Relaxed surfaces of C3V4Pt2 (P-3m1)

Miller indices refer to the conventional cell with roughly a = 2.9 Å, c = 13.5 Å. A slab's termination, or an adsorbate's site, needn't be the most stable one. Unless it was free, the lattice is the bulk crystal's, which may come from another functional.

A (0001) slab (3 C, 2 Pt and 4 V atoms), relaxed in RPBE:
9
Lattice="2.9133 0 0 -1.4566 2.523 0 0 0 25.9219" pbc="T T F"
Pt 1.457 0.841 7.31
V 0 0 9.414
C 0 1.682 10.489
V 1.457 0.841 11.709
C 0 0 12.961
V 0 1.682 14.213
C 1.457 0.841 15.433
V 0 0 16.508
Pt 0 1.682 18.611

A (0001) slab with CO added as an adsorbate (10 C, 1 O, 6 Pt and 12 V atoms), relaxed in RPBE with the first 18 atoms held:
29
Lattice="0 5.0459 0 -4.3699 2.523 0 0 0 25.9219" pbc="T T F"
Pt -1.457 0.841 6.06
Pt -2.913 3.364 6.06
Pt 0 3.364 6.06
V 0 0 8.164
V -1.457 2.523 8.164
V -2.913 5.046 8.164
C -2.913 1.682 9.239
C 0 1.682 9.239
C -1.457 4.205 9.239
V -1.457 0.841 10.459
V -2.913 3.364 10.459
V 0 3.364 10.459
C 0 0 11.711
C -1.457 2.523 11.711
C -2.913 5.046 11.711
V -2.913 1.682 12.963
V 0 1.682 12.963
V -1.457 4.205 12.963
C -2.908 3.367 14.182
C -0.004 3.367 14.182
C -1.456 5.881 14.182
V -4.366 2.525 15.256
V -1.455 2.519 15.256
V -2.916 5.049 15.256
Pt -2.909 1.683 17.34
Pt -4.366 4.206 17.34
Pt -1.452 4.207 17.568
C -1.45 4.205 19.493
O -1.449 4.202 20.648

A (0001) slab with CO added as an adsorbate (10 C, 1 O, 6 Pt and 12 V atoms), relaxed in RPBE with the first 18 atoms held:
29
Lattice="0 5.0459 0 -4.3699 2.523 0 0 0 25.9219" pbc="T T F"
Pt -1.457 0.841 6.06
Pt -2.913 3.364 6.06
Pt 0 3.364 6.06
V 0 0 8.164
V -1.457 2.523 8.164
V -2.913 5.046 8.164
C -2.913 1.682 9.239
C 0 1.682 9.239
C -1.457 4.205 9.239
V -1.457 0.841 10.459
V -2.913 3.364 10.459
V 0 3.364 10.459
C 0 0 11.711
C -1.457 2.523 11.711
C -2.913 5.046 11.711
V -2.913 1.682 12.963
V 0 1.682 12.963
V -1.457 4.205 12.963
C -1.455 0.84 14.188
C -2.915 3.363 14.188
C 0 3.366 14.188
V -1.457 2.523 15.25
V -2.913 5.046 15.25
V 0 0 15.265
Pt -2.929 1.692 17.438
Pt -4.369 4.185 17.438
Pt -1.439 4.215 17.437
C -4.369 2.523 18.825
O -4.369 7.568 20.01
